Relaxed structures: R-3m B13C2(01-15) on Fd-3m Si(110)

2 cells of B13C2(01-15) on 5 of Si(110), with [1-321] along [1-11]; the film is strained by +3.0% and −1.3% in the plane and −0.3% along its normal. The learned potential PET-MAD placed the film on the substrate, for up to three pairs of terminations. DFT then relaxed up to 6 Å on each side of the interface, with the rest of the substrate held and the rest of the film rigid, and the same atoms of each slab alone.

The interface (130 B, 20 C, 10 H and 120 Si atoms), relaxed in r2SCAN+rVV10:
280
Lattice="-7.6806 5.431 0 -3.8403 -10.862 0 0 0 48" pbc="T T F"
H -3.832 -8.639 7.245
H -9.589 -6.282 7.245
H -5.749 -6.282 7.245
H -7.672 -3.208 7.245
H -3.832 -3.208 7.245
H -9.589 -0.851 7.245
H -5.749 -0.851 7.245
H -1.909 -0.851 7.245
H -7.672 2.223 7.245
H -3.832 2.223 7.245
Si -3.832 -9.507 8.461
Si -9.593 -5.411 8.46
Si -5.753 -5.411 8.46
Si -1.913 -5.411 8.46
Si -7.672 -4.076 8.461
Si -3.832 -4.076 8.461
Si -5.753 0.02 8.46
Si -1.913 0.02 8.46
Si -7.672 1.355 8.461
Si -3.832 1.355 8.461
Si -7.675 -8.139 10.361
Si -3.834 -8.139 10.361
Si -9.594 -6.785 10.359
Si -5.754 -6.785 10.359
Si -7.675 -2.708 10.361
Si -3.834 -2.708 10.361
Si -9.594 -1.354 10.359
Si -5.754 -1.354 10.359
Si -1.913 -1.354 10.359
Si -7.675 2.723 10.361
Si -3.836 -9.503 12.273
Si -9.598 -5.427 12.275
Si -5.758 -5.427 12.275
Si -1.918 -5.427 12.275
Si -7.677 -4.072 12.273
Si -3.836 -4.072 12.273
Si -5.758 0.004 12.275
Si -1.918 0.004 12.275
Si -7.677 1.359 12.273
Si -3.836 1.359 12.273
Si -3.84 -8.147 14.188
Si -5.76 -6.789 14.188
Si -7.681 -2.716 14.188
Si -3.84 -2.716 14.188
Si -9.601 -1.358 14.188
Si -5.76 -1.358 14.188
Si -1.92 -1.358 14.188
Si -7.681 2.716 14.188
Si -3.84 2.716 14.188
Si -5.76 4.073 14.188
Si -3.84 -9.504 16.108
Si -9.601 -5.431 16.108
Si -5.76 -5.431 16.108
Si -1.92 -5.431 16.108
Si -7.681 -4.073 16.108
Si -3.84 -4.073 16.108
Si -5.76 0 16.108
Si -1.92 0 16.108
Si -7.681 1.358 16.108
Si -3.84 1.358 16.108
Si -3.84 -8.147 18.028
Si -5.76 -6.789 18.028
Si -7.681 -2.716 18.028
Si -3.84 -2.716 18.028
Si -9.601 -1.358 18.028
Si -5.76 -1.358 18.028
Si -1.92 -1.358 18.028
Si -7.681 2.716 18.028
Si -3.84 2.715 18.028
Si -5.76 4.073 18.028
Si -3.84 -9.504 19.948
Si -9.601 -5.431 19.948
Si -5.76 -5.431 19.948
Si -1.92 -5.431 19.948
Si -7.681 -4.073 19.948
Si -3.84 -4.073 19.948
Si -5.76 0 19.948
Si -1.92 0 19.948
Si -7.681 1.358 19.948
Si -3.84 1.358 19.948
Si -3.84 -8.147 21.869
Si -5.76 -6.789 21.869
Si -7.681 -2.716 21.869
Si -3.84 -2.716 21.869
Si -9.601 -1.358 21.869
Si -5.76 -1.358 21.869
Si -1.92 -1.358 21.869
Si -7.681 2.716 21.869
Si -3.84 2.715 21.869
Si -5.76 4.073 21.869
Si -3.84 -9.504 23.789
Si -9.601 -5.431 23.789
Si -5.76 -5.431 23.789
Si -1.92 -5.431 23.789
Si -7.681 -4.073 23.789
Si -3.84 -4.073 23.789
Si -5.76 0 23.789
Si -1.92 0 23.789
Si -7.681 1.358 23.789
Si -3.84 1.358 23.789
Si -7.682 -8.123 25.642
Si -5.745 -6.835 25.636
Si -3.776 -8.174 25.732
Si -3.853 -2.65 25.715
Si -9.584 -1.353 25.714
Si -5.826 -1.344 25.7
Si -7.688 2.724 25.717
Si -5.758 4.069 25.729
Si -7.725 -2.774 25.767
Si -1.89 -1.327 25.756
Si -5.829 -5.425 27.481
Si -3.826 -4.153 27.518
Si -5.809 0.189 27.496
Si -3.736 1.311 27.459
Si -9.574 -0.008 27.642
Si -3.634 -9.538 27.667
Si -1.78 0.082 27.663
Si -7.801 1.504 27.722
Si -9.564 -5.677 27.807
Si -7.786 -4.106 27.772
Si -5.564 -7.043 29.124
Si -5.942 -1.46 29.064
Si -4.758 -3.403 29.468
Si -3.776 2.405 29.47
Si -3.591 -8.165 29.575
Si -7.939 -2.502 29.663
Si -5.916 3.523 29.732
Si -9.738 -0.977 29.754
Si -8.217 2.736 29.757
Si -1.571 -0.626 29.893
C -3.435 -0.665 30.622
C -5.634 -6.111 30.697
B -5.851 -4.551 30.721
B -4.664 -1.738 30.716
B -3.867 0.868 30.814
B -6.816 -7.126 30.921
B -7.503 -4.087 30.998
B -6.359 -1.126 31.026
B -5.513 1.307 31.048
B -8.44 -6.549 31.177
C -8.703 -5.07 31.183
C -6.698 0.338 31.195
B -3.566 -8.906 31.445
B -4.179 -10.576 31.464
B -2.002 -5.201 31.474
B -1.4 -3.504 31.459
B -4.617 -3.409 31.518
B -6.641 -8.804 31.556
B -10.09 -4.739 31.815
B -7.421 -2.522 31.802
B -4.833 -6.351 31.861
B -2.918 -0.892 31.945
B -8.011 0.646 31.942
B -5.557 2.957 31.872
B -3.072 -3.877 32.108
B -5.129 -9.27 32.19
B -6.264 -3.826 32.259
B -5.668 -2.092 32.273
B -4.407 1.632 32.312
B -7.671 -7.533 32.372
C -8.693 -2.191 32.732
B -9.998 -3.211 32.767
C -6.815 3.285 32.772
B -7.13 4.873 32.812
B -8.953 -0.59 32.874
B -8.015 2.197 32.859
B -3.973 -8.089 33.013
B -2.94 -5.46 33.024
B -1.997 -2.693 33.011
C -4.205 -6.486 33.129
B -1.091 -0.009 33.069
C -2.293 -1.103 33.195
B -9.801 -4.806 33.637
B -7.17 -6.537 33.69
B -6.583 -4.813 33.658
B -5.274 -1.13 33.675
B -7.837 0.596 33.739
B -4.712 0.6 33.689
B -2.929 -3.925 33.916
B -4.886 -9.328 33.96
B -8.048 -2.354 34.029
B -5.459 -6.139 34.107
B -3.556 -0.726 34.114
B -6.146 3.134 34.052
B -8.235 -5.236 34.322
B -11.433 -5.227 34.385
B -10.827 -3.48 34.37
B -9.487 0.178 34.395
B -6.303 0.173 34.364
B -8.888 1.921 34.399
C -6.128 -8.985 34.926
C -4.172 -3.569 34.897
B -6.387 -7.383 35.032
B -5.437 -4.615 35.007
B -4.469 -1.968 35.024
B -3.528 0.825 35.012
B -8.055 -6.833 35.228
B -7.103 -4.066 35.211
B -6.133 -1.418 35.235
B -5.188 1.364 35.232
C -7.376 -2.465 35.299
C -5.456 2.966 35.299
B -10.381 -2.518 35.804
B -9.774 -0.791 35.805
B -8.461 2.913 35.804
B -7.854 4.64 35.805
B -5.284 -6.195 35.867
B -3.364 -0.764 35.867
B -8.044 -5.301 36.12
B -6.124 0.13 36.12
B -5.469 -9.143 36.184
B -3.549 -3.712 36.184
B -8.638 -2.123 36.244
B -6.718 3.308 36.244
B -3.732 -6.637 36.491
B -1.812 -1.206 36.491
B -6.903 -6.661 36.59
B -6.299 -4.903 36.599
B -4.982 -1.23 36.59
B -4.379 0.528 36.599
C -9.333 -4.928 37.005
C -7.413 0.503 37.005
B -10.519 -6.005 37.128
B -9.574 -3.359 37.137
B -8.599 -0.574 37.128
B -7.654 2.072 37.137
B -3.559 -8.237 37.324
B -1.638 -2.806 37.324
B -2.578 -5.448 37.353
B -0.658 -0.017 37.353
C -4.801 -9.294 37.456
C -2.881 -3.863 37.456
B -7.168 -7.671 38.015
B -5.822 -4.004 38.038
B -8.399 -2.157 38.006
B -5.248 -2.24 38.015
B -3.902 1.427 38.038
B -6.479 3.274 38.006
B -8.435 -5.188 38.092
B -6.515 0.243 38.092
B -3.515 -6.692 38.242
B -1.595 -1.261 38.242
B -6.037 -9.012 38.462
B -4.117 -3.581 38.462
B -6.908 -2.652 38.687
B -9.997 -2.511 38.666
B -9.421 -0.832 38.696
B -4.988 2.779 38.687
B -8.077 2.92 38.666
B -7.501 4.599 38.696
B -5.987 -7.431 39.361
C -4.666 -6.502 39.39
B -4.996 -4.919 39.442
B -4.067 -2 39.361
C -2.746 -1.071 39.39
B -3.075 0.512 39.442
B -7.692 -6.876 39.541
C -7.983 -5.293 39.502
B -5.772 -1.445 39.541
C -6.062 0.138 39.502
B -6.739 -4.275 39.565
B -4.819 1.156 39.565
B -3.724 -7.609 39.885
B -1.804 -2.178 39.885
B -10.944 -5.191 40.043
B -9.371 -4.972 39.979
B -10.448 -3.533 39.994
B -9.024 0.24 40.043
B -7.451 0.459 39.979
B -8.528 1.898 39.994
B -5.856 -9.07 40.256
B -3.936 -3.639 40.256
B -4.269 -9.395 40.402
B -2.349 -3.964 40.402
B -6.549 -2.753 40.377
B -4.629 2.679 40.377
B -6.93 -7.849 40.753
B -5.535 -3.957 40.782
B -5.01 -2.418 40.753
B -3.615 1.474 40.782

The strained slab of R-3m B13C2(01-15) alone (130 B and 20 C atoms), relaxed in r2SCAN+rVV10:
150
Lattice="-7.6806 5.431 0 -3.8403 -10.862 0 0 0 24" pbc="T T F"
C -5.781 -6.102 6.831
C -3.861 -0.671 6.831
B -6.622 -7.306 7.084
B -5.67 -4.629 7.07
B -4.702 -1.875 7.084
B -3.75 0.802 7.07
C -8.589 -5.129 7.354
C -6.669 0.303 7.354
B -8.237 -6.545 7.461
B -7.416 -4.239 7.458
B -6.316 -1.114 7.461
B -5.496 1.192 7.457
B -6.571 -8.864 7.724
B -4.651 -3.433 7.724
B -3.929 -10.478 7.913
B -3.42 -8.944 7.905
B -2.009 -5.047 7.913
B -1.5 -3.513 7.905
B -4.943 -6.27 8.014
B -3.023 -0.839 8.014
B -9.916 -4.749 8.142
B -7.996 0.682 8.142
B -7.326 -2.546 8.267
B -5.405 2.885 8.267
B -5.006 -9.276 8.426
B -3.086 -3.845 8.426
B -7.586 -7.606 8.628
B -6.215 -3.807 8.614
B -5.666 -2.175 8.628
B -4.295 1.624 8.614
C -8.661 -2.157 8.996
C -6.74 3.274 8.996
B -9.903 -3.197 9.101
B -8.945 -0.573 9.12
B -7.983 2.233 9.101
B -7.025 4.858 9.12
B -3.916 -8.055 9.297
C -4.241 -6.472 9.291
B -2.967 -5.455 9.309
B -1.995 -2.624 9.297
C -2.321 -1.041 9.291
B -1.047 -0.025 9.309
B -7.153 -6.535 9.96
B -6.589 -4.854 9.959
B -9.752 -4.802 9.975
B -5.233 -1.104 9.96
B -7.832 0.629 9.975
B -4.669 0.577 9.959
B -4.845 -9.329 10.234
B -2.925 -3.898 10.234
B -7.964 -2.33 10.272
B -6.044 3.101 10.272
B -5.435 -6.149 10.357
B -3.515 -0.718 10.357
B -8.205 -5.247 10.622
B -6.285 0.184 10.622
B -11.39 -5.224 10.658
B -10.794 -3.489 10.659
B -9.47 0.207 10.658
B -8.873 1.942 10.659
C -6.095 -8.99 11.187
C -4.175 -3.559 11.187
B -6.359 -7.393 11.293
B -5.415 -4.613 11.277
B -4.439 -1.962 11.293
B -3.495 0.818 11.277
B -8.025 -6.838 11.508
B -7.08 -4.068 11.495
B -6.105 -1.407 11.508
B -5.16 1.363 11.495
C -7.344 -2.465 11.566
C -5.424 2.966 11.566
B -5.252 -6.195 12.134
B -10.349 -2.519 12.071
B -9.742 -0.792 12.072
B -3.332 -0.764 12.134
B -8.429 2.912 12.071
B -7.822 4.639 12.072
B -8.012 -5.302 12.387
B -6.092 0.129 12.387
B -5.437 -9.143 12.451
B -3.517 -3.712 12.451
B -8.606 -2.124 12.511
B -6.686 3.307 12.511
B -3.7 -6.638 12.758
B -1.78 -1.207 12.758
B -6.871 -6.661 12.858
B -6.268 -4.904 12.867
B -4.951 -1.23 12.858
B -4.347 0.527 12.867
C -9.301 -4.929 13.272
C -7.381 0.502 13.272
B -10.487 -6.005 13.396
B -9.542 -3.359 13.404
B -8.567 -0.574 13.396
B -7.622 2.072 13.404
B -3.527 -8.237 13.591
B -2.546 -5.449 13.62
B -1.606 -2.806 13.591
B -0.626 -0.018 13.62
C -4.769 -9.294 13.723
C -2.849 -3.863 13.723
B -7.136 -7.672 14.282
B -5.79 -4.004 14.305
B -8.367 -2.157 14.273
B -5.216 -2.241 14.282
B -3.87 1.427 14.305
B -6.447 3.274 14.273
B -8.403 -5.188 14.36
B -6.483 0.243 14.36
B -3.483 -6.693 14.509
B -1.563 -1.262 14.509
B -6.005 -9.013 14.729
B -4.085 -3.582 14.729
B -9.965 -2.512 14.934
B -8.045 2.92 14.934
B -6.876 -2.652 14.954
B -9.389 -0.833 14.963
B -4.956 2.779 14.954
B -7.469 4.598 14.963
B -5.956 -7.431 15.629
B -4.035 -2 15.629
C -4.634 -6.502 15.657
B -4.964 -4.92 15.709
C -2.714 -1.071 15.657
B -3.044 0.511 15.709
B -7.66 -6.877 15.809
C -7.951 -5.294 15.769
B -6.707 -4.275 15.832
B -5.74 -1.446 15.809
C -6.031 0.137 15.769
B -4.787 1.156 15.832
B -3.692 -7.609 16.152
B -9.339 -4.972 16.246
B -1.772 -2.178 16.152
B -7.419 0.459 16.246
B -10.912 -5.191 16.311
B -10.416 -3.533 16.261
B -8.992 0.24 16.311
B -8.496 1.898 16.261
B -5.824 -9.07 16.523
B -3.904 -3.639 16.523
B -6.517 -2.753 16.645
B -4.597 2.678 16.645
B -4.237 -9.395 16.669
B -2.317 -3.964 16.669
B -6.898 -7.849 17.021
B -5.503 -3.958 17.049
B -4.978 -2.418 17.021
B -3.583 1.473 17.049

The interface (130 B, 20 C, 10 H and 120 Si atoms), relaxed in r2SCAN+rVV10:
280
Lattice="-7.6806 5.431 0 -3.8403 -10.862 0 0 0 48" pbc="T T F"
H -3.832 -8.639 7.096
H -9.589 -6.282 7.096
H -5.749 -6.282 7.096
H -7.672 -3.208 7.096
H -3.832 -3.208 7.096
H -9.589 -0.851 7.096
H -5.749 -0.851 7.096
H -1.909 -0.851 7.096
H -7.672 2.223 7.096
H -3.832 2.223 7.096
Si -3.832 -9.507 8.312
Si -9.593 -5.411 8.311
Si -5.753 -5.411 8.311
Si -1.913 -5.411 8.311
Si -7.672 -4.076 8.312
Si -3.832 -4.076 8.312
Si -5.753 0.02 8.311
Si -1.913 0.02 8.311
Si -7.672 1.355 8.312
Si -3.832 1.355 8.312
Si -7.675 -8.139 10.212
Si -3.834 -8.139 10.212
Si -9.594 -6.785 10.21
Si -5.754 -6.785 10.21
Si -7.675 -2.708 10.212
Si -3.834 -2.708 10.212
Si -9.594 -1.354 10.21
Si -5.754 -1.354 10.21
Si -1.913 -1.354 10.21
Si -7.675 2.723 10.212
Si -3.836 -9.503 12.124
Si -9.598 -5.427 12.125
Si -5.758 -5.427 12.125
Si -1.918 -5.427 12.125
Si -7.677 -4.072 12.124
Si -3.836 -4.072 12.124
Si -5.758 0.004 12.125
Si -1.918 0.004 12.125
Si -7.677 1.359 12.124
Si -3.836 1.359 12.124
Si -3.84 -8.147 14.039
Si -5.76 -6.789 14.039
Si -7.681 -2.716 14.039
Si -3.84 -2.716 14.039
Si -9.601 -1.358 14.039
Si -5.76 -1.358 14.039
Si -1.92 -1.358 14.039
Si -7.681 2.716 14.039
Si -3.84 2.716 14.039
Si -5.76 4.073 14.039
Si -3.84 -9.504 15.959
Si -9.601 -5.431 15.959
Si -5.76 -5.431 15.959
Si -1.92 -5.431 15.959
Si -7.681 -4.073 15.959
Si -3.84 -4.073 15.959
Si -5.76 0 15.959
Si -1.92 0 15.959
Si -7.681 1.358 15.959
Si -3.84 1.358 15.959
Si -3.84 -8.147 17.879
Si -5.76 -6.789 17.879
Si -7.681 -2.716 17.879
Si -3.84 -2.716 17.879
Si -9.601 -1.358 17.879
Si -5.76 -1.358 17.879
Si -1.92 -1.358 17.879
Si -7.681 2.716 17.879
Si -3.84 2.715 17.879
Si -5.76 4.073 17.879
Si -3.84 -9.504 19.799
Si -9.601 -5.431 19.799
Si -5.76 -5.431 19.799
Si -1.92 -5.431 19.799
Si -7.681 -4.073 19.799
Si -3.84 -4.073 19.799
Si -5.76 0 19.799
Si -1.92 0 19.799
Si -7.681 1.358 19.799
Si -3.84 1.358 19.799
Si -3.84 -8.147 21.719
Si -5.76 -6.789 21.719
Si -7.681 -2.716 21.719
Si -3.84 -2.716 21.719
Si -9.601 -1.358 21.719
Si -5.76 -1.358 21.719
Si -1.92 -1.358 21.719
Si -7.681 2.716 21.719
Si -3.84 2.715 21.719
Si -5.76 4.073 21.719
Si -3.84 -9.504 23.64
Si -9.601 -5.431 23.64
Si -5.76 -5.431 23.64
Si -1.92 -5.431 23.64
Si -7.681 -4.073 23.64
Si -3.84 -4.073 23.64
Si -5.76 0 23.64
Si -1.92 0 23.64
Si -7.681 1.358 23.64
Si -3.84 1.358 23.64
Si -7.675 -8.136 25.506
Si -3.83 -8.123 25.541
Si -5.775 -6.764 25.541
Si -3.822 -2.701 25.526
Si -1.898 -1.379 25.532
Si -7.692 -2.703 25.585
Si -5.772 -1.352 25.569
Si -9.589 -1.327 25.635
Si -7.69 2.675 25.627
Si -5.752 4.058 25.589
Si -3.771 -9.598 27.361
Si -5.777 -5.341 27.407
Si -3.813 -4.073 27.417
Si -1.904 -0.038 27.434
Si -3.812 1.335 27.361
Si -9.518 -5.467 27.539
Si -5.78 0.058 27.458
Si -7.729 -3.966 27.584
Si -1.949 -5.503 27.68
Si -7.711 1.374 27.658
Si -3.884 -8.265 29.212
Si -7.521 -8.219 29.243
Si -5.697 -6.79 29.197
Si -3.961 -2.768 29.314
Si -5.76 -1.301 29.34
Si -9.379 -6.764 29.526
Si -1.93 -1.231 29.464
Si -7.592 2.914 29.527
Si -7.803 -2.513 29.581
Si -9.999 -1.152 30.059
B -5.37 -5.676 30.797
B -4.698 -3.99 30.783
B -3.227 1.444 30.78
B -3.159 -8.62 31.048
B -3.779 -0.206 30.975
B -7.969 -3.961 31.091
B -2.095 0.067 31.064
B -3.674 -5.384 31.25
B -5.62 -0.478 31.163
B -6.29 1.154 31.251
B -8.732 -5.978 31.385
B -6.359 -4.368 31.415
B -9.561 -4.391 31.498
B -1.134 -3.086 31.526
B -9.074 -2.657 31.453
B -4.702 1.104 31.642
B -7.137 2.551 31.581
B -7.832 1.002 31.75
B -5.724 -9.189 31.998
C -4.414 -8.192 31.994
C -2.481 -2.666 32.091
C -7.696 -6.884 32.243
B -4.661 -6.563 32.163
B -3.663 -3.819 32.17
B -2.832 -1.08 32.192
B -6.329 -5.972 32.303
B -5.345 -3.148 32.27
B -3.553 2.358 32.296
C -5.734 -1.565 32.367
B -4.479 -0.612 32.548
B -10.021 -5.408 32.894
B -8.665 -1.711 32.934
B -1.669 0.094 32.891
B -6.775 3.758 32.927
B -3.554 -5.393 33.021
B -8.172 -0.054 32.97
B -6.304 -4.446 33.227
B -3.797 -8.309 33.306
B -6.954 -1.308 33.345
B -4.423 1.031 33.342
B -8.85 -6.692 33.356
B -1.913 -2.834 33.425
B -0.137 -0.373 33.575
B -2.693 1.445 33.642
B -5.194 -5.799 33.694
B -4.591 -4.04 33.691
B -9.723 -0.416 33.669
B -3.25 -0.303 33.753
C -7.574 -4.132 34.184
C -5.718 1.325 34.237
B -8.84 -5.175 34.281
B -7.863 -2.535 34.294
B -6.935 0.238 34.275
B -5.967 2.921 34.279
B -10.52 -4.621 34.471
B -9.542 -1.988 34.499
B -8.604 0.785 34.505
B -7.63 3.48 34.497
C -3.113 -8.461 34.557
C -1.161 -3.043 34.606
B -6.063 -8.499 35.073
B -8.664 -6.772 35.145
B -5.498 -6.788 35.094
B -4.158 -3.079 35.082
B -6.755 -1.36 35.136
B -3.567 -1.351 35.107
B -9.52 -0.427 35.411
B -7.599 5.004 35.411
B -4.353 -8.111 35.535
B -6.945 -4.269 35.475
B -2.433 -2.68 35.535
B -5.025 1.162 35.475
B -7.115 -7.219 35.787
B -9.704 -5.469 35.848
B -8.384 -1.76 35.844
B -5.195 -1.788 35.787
B -7.784 -0.038 35.848
B -6.464 3.671 35.844
B -4.344 -6.571 36.446
C -3.104 -5.52 36.353
B -2.424 -1.14 36.446
C -1.184 -0.088 36.353
B -5.299 -9.36 36.451
B -3.378 -3.929 36.451
B -6.011 -6.027 36.642
B -4.09 -0.596 36.642
C -6.271 -4.433 36.73
B -5.046 -3.37 36.657
C -4.351 0.998 36.73
B -3.126 2.061 36.657
B -9.247 -4.48 37.246
B -8.675 -2.78 37.241
B -7.327 0.951 37.246
B -6.755 2.651 37.241
B -4.165 -8.168 37.302
B -2.244 -2.737 37.302
B -6.936 -7.273 37.578
B -5.016 -1.842 37.578
B -2.516 -5.588 37.668
B -7.515 -4.095 37.665
B -0.596 -0.157 37.668
B -5.595 1.336 37.665
B -10.295 -3.185 37.937
B -8.375 2.246 37.937
B -5.791 -8.556 37.981
B -5.219 -6.862 38.001
B -3.871 -3.125 37.981
B -3.299 -1.431 38.001
C -8.184 -6.937 38.543
C -6.264 -1.506 38.543
B -8.453 -5.364 38.575
B -7.489 -2.532 38.555
B -6.533 0.067 38.575
B -5.569 2.899 38.555
B -10.133 -4.798 38.801
B -9.166 -1.969 38.763
B -8.213 0.633 38.801
B -7.246 3.462 38.763
C -9.424 -0.402 38.873
C -7.503 5.029 38.873
B -4.759 -5.793 39.331
B -4.199 -4.184 39.309
B -2.839 -0.362 39.331
B -2.279 1.247 39.309
B -7.334 -4.16 39.454
B -5.414 1.271 39.454
B -10.113 -3.242 39.745
B -8.193 2.189 39.745
B -3.048 -5.426 39.763
B -1.128 0.005 39.763
B -7.665 -7.078 39.902
B -5.745 -1.647 39.902
B -8.934 -4.47 39.984
B -8.426 -2.944 39.964
B -7.014 0.961 39.984
B -6.506 2.487 39.964
B -5.762 -4.47 40.115
B -3.842 0.961 40.115
B -3.876 -6.852 40.322
B -1.956 -1.421 40.322
B -4.914 -9.234 40.462
C -3.778 -8.292 40.501
B -2.994 -3.803 40.462
C -1.858 -2.861 40.501
B -5.941 -6.016 40.645
B -4.021 -0.585 40.645
B -6.6 -8.678 40.698
B -4.68 -3.247 40.698
C -6.723 -7.202 40.978
C -4.803 -1.771 40.978

The strained slab of R-3m B13C2(01-15) alone (130 B and 20 C atoms), relaxed in r2SCAN+rVV10:
150
Lattice="-7.6806 5.431 0 -3.8403 -10.862 0 0 0 24" pbc="T T F"
B -4.766 -4.114 6.94
B -2.845 1.317 6.94
B -5.275 -5.635 6.97
B -3.355 -0.204 6.969
B -3.766 -5.294 7.342
B -7.932 -4.111 7.296
B -1.846 0.136 7.341
B -6.011 1.319 7.296
B -6.354 -4.428 7.499
B -4.433 1.003 7.499
B -9.442 -4.487 7.703
B -7.522 0.943 7.703
B -8.441 -5.859 7.763
B -8.937 -2.928 7.752
B -6.521 -0.428 7.763
B -7.016 2.503 7.752
B -10.555 -3.209 7.871
B -8.634 2.221 7.872
B -5.52 -9.213 8.177
C -4.265 -8.202 8.21
B -4.525 -6.596 8.194
B -3.601 -3.781 8.177
C -2.344 -2.771 8.21
B -2.604 -1.166 8.193
C -7.581 -6.982 8.294
B -5.318 -3.137 8.282
C -5.66 -1.551 8.294
B -3.397 2.293 8.282
B -6.233 -6.047 8.368
B -4.313 -0.616 8.368
B -9.942 -5.495 9.03
B -8.592 -1.727 9.03
B -8.021 -0.064 9.03
B -6.672 3.704 9.03
B -3.413 -5.392 9.06
B -1.493 0.039 9.059
B -6.184 -4.481 9.297
B -4.263 0.95 9.297
B -8.732 -6.751 9.439
B -6.812 -1.32 9.439
B -3.838 -8.268 9.637
B -1.918 -2.837 9.637
B -5.066 -5.81 9.736
B -4.5 -4.052 9.722
B -9.6 -0.437 9.725
B -3.145 -0.379 9.736
B -2.579 1.378 9.722
B -7.68 4.994 9.726
C -7.45 -4.168 10.264
B -7.744 -2.576 10.35
C -5.53 1.263 10.264
B -5.824 2.855 10.35
B -8.701 -5.221 10.389
B -6.781 0.21 10.389
B -10.363 -4.68 10.589
B -9.4 -2.009 10.598
B -8.443 0.751 10.589
B -7.48 3.422 10.598
C -10.593 -3.092 10.687
C -8.672 2.339 10.687
B -5.935 -8.556 11.139
B -4.015 -3.125 11.139
B -8.506 -6.808 11.218
B -5.341 -6.818 11.152
B -6.586 -1.377 11.218
B -3.421 -1.387 11.152
B -9.368 -0.472 11.486
B -7.447 4.959 11.486
B -4.201 -8.156 11.61
B -6.793 -4.313 11.55
B -2.281 -2.725 11.61
B -4.873 1.118 11.55
B -6.963 -7.263 11.862
B -9.552 -5.513 11.923
B -8.232 -1.804 11.919
B -5.043 -1.832 11.862
B -7.632 -0.082 11.923
B -6.312 3.627 11.919
C -2.952 -5.564 12.429
C -1.032 -0.133 12.429
B -5.147 -9.405 12.526
B -4.192 -6.615 12.521
B -3.226 -3.974 12.526
B -2.272 -1.184 12.521
B -5.859 -6.071 12.717
B -4.894 -3.414 12.733
B -3.938 -0.64 12.717
B -2.974 2.017 12.733
C -6.119 -4.478 12.805
C -4.199 0.953 12.805
B -9.095 -4.525 13.321
B -8.523 -2.824 13.316
B -7.175 0.906 13.321
B -6.603 2.607 13.316
B -4.012 -8.213 13.377
B -2.092 -2.782 13.377
B -6.784 -7.317 13.653
B -2.364 -5.633 13.744
B -7.363 -4.14 13.741
B -4.864 -1.886 13.653
B -0.444 -0.202 13.744
B -5.443 1.292 13.741
B -10.143 -3.229 14.012
B -8.223 2.202 14.012
B -5.639 -8.601 14.056
B -5.067 -6.906 14.076
B -3.719 -3.17 14.056
B -3.146 -1.475 14.076
C -8.032 -6.982 14.619
B -7.337 -2.577 14.63
C -6.112 -1.551 14.619
B -5.417 2.854 14.63
B -8.301 -5.408 14.65
B -6.381 0.023 14.65
B -9.014 -2.014 14.838
B -7.094 3.417 14.838
B -9.981 -4.843 14.876
C -9.272 -0.446 14.948
B -8.061 0.588 14.876
C -7.351 4.985 14.948
B -4.607 -5.838 15.406
B -4.046 -4.229 15.384
B -2.687 -0.407 15.406
B -2.126 1.202 15.384
B -7.182 -4.205 15.529
B -5.261 1.226 15.529
B -2.896 -5.471 15.838
B -9.961 -3.286 15.82
B -0.976 -0.04 15.838
B -8.041 2.145 15.82
B -7.513 -7.122 15.977
B -8.274 -2.989 16.04
B -5.593 -1.691 15.977
B -6.354 2.442 16.04
B -8.782 -4.514 16.059
B -6.862 0.917 16.059
B -5.61 -4.514 16.191
B -3.69 0.917 16.191
B -3.724 -6.897 16.397
B -1.804 -1.466 16.397
B -4.762 -9.279 16.537
B -2.842 -3.848 16.537
C -3.626 -8.336 16.576
C -1.706 -2.905 16.576
B -5.789 -6.061 16.72
B -3.869 -0.63 16.72
B -6.448 -8.723 16.773
B -4.527 -3.292 16.773
C -6.57 -7.247 17.053
C -4.65 -1.816 17.053
